Relaxed point defects in In4As3P (Pmm2)

Each is one defect in a periodic cell, named by the atoms that it adds and removes. Nearby atoms may have rearranged, and its site needn't be the most stable one. Unless it was free, the lattice is the bulk crystal's, which may come from another functional.

One interstitial F atom (As24FIn32P8), relaxed in r2SCAN with the lattice free:
65
Lattice="0 0.0009 -12.1316 -8.5557 -8.5721 -6.0652 -8.5557 8.5721 6.0652" pbc="T T T"
In -8.554 -8.569 -18.169
In -10.672 -6.388 -15.144
In -6.437 -6.388 -15.144
As -12.901 -2.19 -13.677
As -4.208 -2.19 -13.677
As -8.554 -6.472 -13.58
As -8.554 -2.185 -13.627
In -12.831 -4.277 -12.065
In -8.554 -4.315 -12.059
In -4.278 -4.277 -12.065
P -10.694 -4.286 -10.608
P -6.415 -4.286 -10.608
As -14.949 0.007 -10.589
As -10.694 -0.028 -10.604
As -6.415 -0.028 -10.604
As -2.16 0.007 -10.589
In -10.706 -6.368 -9.109
In -6.403 -6.368 -9.109
In -10.696 -2.207 -9.106
In -6.413 -2.207 -9.106
In -10.709 2.153 -9.107
In -6.4 2.153 -9.107
As -8.554 -6.413 -7.567
As -12.833 -2.19 -7.553
As -8.554 -2.188 -7.56
As -4.276 -2.19 -7.553
As -12.836 2.161 -7.558
As -8.554 2.16 -7.569
As -4.273 2.161 -7.558
As -8.554 6.385 -7.466
In -12.811 -0.003 -6.07
In -8.554 -0.011 -6.072
In -4.298 -0.003 -6.07
In -8.554 -4.303 -5.974
In -8.554 4.255 -5.942
P -10.678 -4.301 -4.519
P -6.431 -4.301 -4.519
As -14.924 0.034 -4.522
As -10.681 -0.014 -4.511
As -6.428 -0.014 -4.511
As -2.185 0.034 -4.522
P -10.712 4.253 -4.531
P -6.397 4.253 -4.531
In -10.709 6.365 -3.072
In -6.4 6.365 -3.072
In -10.714 -2.209 -3.019
In -6.395 -2.209 -3.019
In -10.671 2.178 -3.013
In -6.438 2.178 -3.013
As -8.554 6.382 -1.585
As -12.832 2.156 -1.497
As -4.277 2.156 -1.497
As -8.554 2.228 -1.446
In -12.831 -0.039 -0.036
In -8.554 0.01 -0.031
In -4.278 -0.039 -0.036
In -12.86 4.255 0.094
In -4.249 4.255 0.094
In -8.554 8.431 0.073
In -8.554 4.418 0.186
P -10.75 4.214 1.532
P -6.358 4.214 1.532
F -8.554 6.365 1.544
In -10.548 6.359 2.933
In -6.561 6.359 2.933
